Relaxed structures from a DFT study of RuF2 adsorbed on Al-terminated RuAl(100)

They can include metastable forms and reference structures, such as a clean host or a free molecule. Learned potentials proposed many of the starting structures, and made any amorphous part.

A slab (Al48F2Ru37), relaxed in rev-vdW-DF2 with the first 48 atoms held:
87
Lattice="10.7907 0 0 -4.1503 9.9606 0 0 0 25" pbc="T T F"
Al 0 0 6
Al 4.15 0.83 6
Al 8.3 1.66 6
Al 1.66 2.49 6
Al 5.81 3.32 6
Al -0.83 4.15 6
Al 3.32 4.98 6
Al 7.471 5.81 6
Al 0.83 6.64 6
Al 4.98 7.471 6
Al -1.66 8.3 6
Al 2.49 9.131 6
Ru 2.075 0.415 7.496
Ru 6.225 1.245 7.496
Ru -0.415 2.075 7.496
Ru 3.735 2.905 7.496
Ru 7.886 3.735 7.496
Ru 1.245 4.565 7.496
Ru 5.395 5.395 7.496
Ru -1.245 6.225 7.496
Ru 2.905 7.056 7.496
Ru 7.055 7.886 7.496
Ru 0.415 8.716 7.496
Ru 4.565 9.546 7.496
Al 0 0 8.993
Al 4.15 0.83 8.993
Al 8.3 1.66 8.993
Al 1.66 2.49 8.993
Al 5.81 3.32 8.993
Al -0.83 4.15 8.993
Al 3.32 4.98 8.993
Al 7.471 5.81 8.993
Al 0.83 6.64 8.993
Al 4.98 7.471 8.993
Al -1.66 8.3 8.993
Al 2.49 9.131 8.993
Ru 2.075 0.415 10.489
Ru 6.225 1.245 10.489
Ru -0.415 2.075 10.489
Ru 3.735 2.905 10.489
Ru 7.886 3.735 10.489
Ru 1.245 4.565 10.489
Ru 5.395 5.395 10.489
Ru -1.245 6.225 10.489
Ru 2.905 7.056 10.489
Ru 7.055 7.886 10.489
Ru 0.415 8.716 10.489
Ru 4.565 9.546 10.489
Al 4.147 0.833 11.971
Al 8.301 1.66 11.967
Al 1.66 2.49 11.967
Al 5.814 3.317 11.971
Al -0.83 4.159 11.973
Al 3.323 4.982 11.977
Al 7.486 5.822 11.985
Al 0.824 6.642 11.982
Al 4.986 7.469 11.982
Al -1.676 8.289 11.985
Al 2.488 9.129 11.977
Al 6.641 9.952 11.973
Ru 2.065 0.412 13.527
Ru 6.228 1.234 13.522
Ru -0.415 2.075 13.517
Ru 3.733 2.916 13.522
Ru 7.896 3.738 13.527
Ru 1.258 4.581 13.517
Ru 5.388 5.399 13.523
Ru 2.905 7.056 13.453
Ru 0.422 8.712 13.523
Ru 4.553 9.53 13.517
Ru -1.213 6.233 13.571
Ru 7.024 7.878 13.57
Al 4.149 0.836 14.778
Al 8.301 1.648 14.78
Al 1.66 2.503 14.78
Al 5.812 3.314 14.778
Al -0.801 4.152 14.798
Al 7.466 5.807 14.801
Al -1.655 8.304 14.801
Al 6.612 9.959 14.798
Al 3.325 4.971 14.913
Al 0.935 6.662 14.941
Al 4.876 7.449 14.941
Al 2.486 9.14 14.913
Ru 2.906 7.056 16.473
F 3.306 4.992 16.706
F 2.507 9.119 16.706
